Relaxed structures: Cu9Al4 with Pd on 4 of 36 Cu sites

The cell and atoms relaxed within their starting symmetry. The learned potential PET-MAD chose the sites of any additives.

The crystal (Al16Cu32Pd4), relaxed in r2SCAN:
{"group": "Cm", "cell": {"a": 12.302, "b": 12.254, "c": 8.693, "beta": 90.52}, "sites": [["Al", "2a", 0.1149, 0, 0.8841], ["Al", "2a", 0.188, 0, 0.4662], ["Al", "2a", 0.3128, 0.5, 0.4706], ["Al", "2a", 0.3761, 0.5, 0.8764], ["Al", "4b", 0.002, 0.1916, 0.5348], ["Al", "4b", 0.1408, 0.328, 0.8103], ["Al", "4b", 0.1718, 0.3613, 0.1917], ["Al", "4b", 0.3261, 0.1378, 0.1891], ["Al", "4b", 0.3665, 0.1696, 0.8057], ["Al", "4b", 0.4956, 0.3766, 0.1233], ["Cu", "2a", 0.0031, 0.5, 0.1476], ["Cu", "2a", 0.0049, 0.5, 0.8505], ["Cu", "2a", 0.1085, 0.5, 0.3945], ["Cu", "2a", 0.1623, 0, 0.1744], ["Cu", "2a", 0.1771, 0.5, 0.6751], ["Cu", "2a", 0.1822, 0.5, 0.9735], ["Cu", "2a", 0.3283, 0.5, 0.1786], ["Cu", "2a", 0.3302, 0, 0.6641], ["Cu", "2a", 0.3961, 0, 0.391], ["Cu", "2a", 0.499, 0.5, 0.3483], ["Cu", "4b", 0.0017, 0.3199, 0.0288], ["Cu", "4b", 0.0029, 0.1738, 0.8299], ["Cu", "4b", 0.0035, 0.3946, 0.6025], ["Cu", "4b", 0.1421, 0.1738, 0.3164], ["Cu", "4b", 0.1692, 0.1754, 0.0056], ["Cu", "4b", 0.1768, 0.1424, 0.6877], ["Cu", "4b", 0.178, 0.3219, 0.4988], ["Cu", "4b", 0.3226, 0.1747, 0.4984], ["Cu", "4b", 0.3273, 0.3524, 0.6801], ["Cu", "4b", 0.3554, 0.3261, 0.3222], ["Cu", "4b", 0.4997, 0.1748, 0.3242], ["Pd", "2a", 0.0001, 0, 0.6431], ["Pd", "2a", 0.3123, 0, 0.9665], ["Pd", "4b", 0.3202, 0.3198, 0.9983]]}
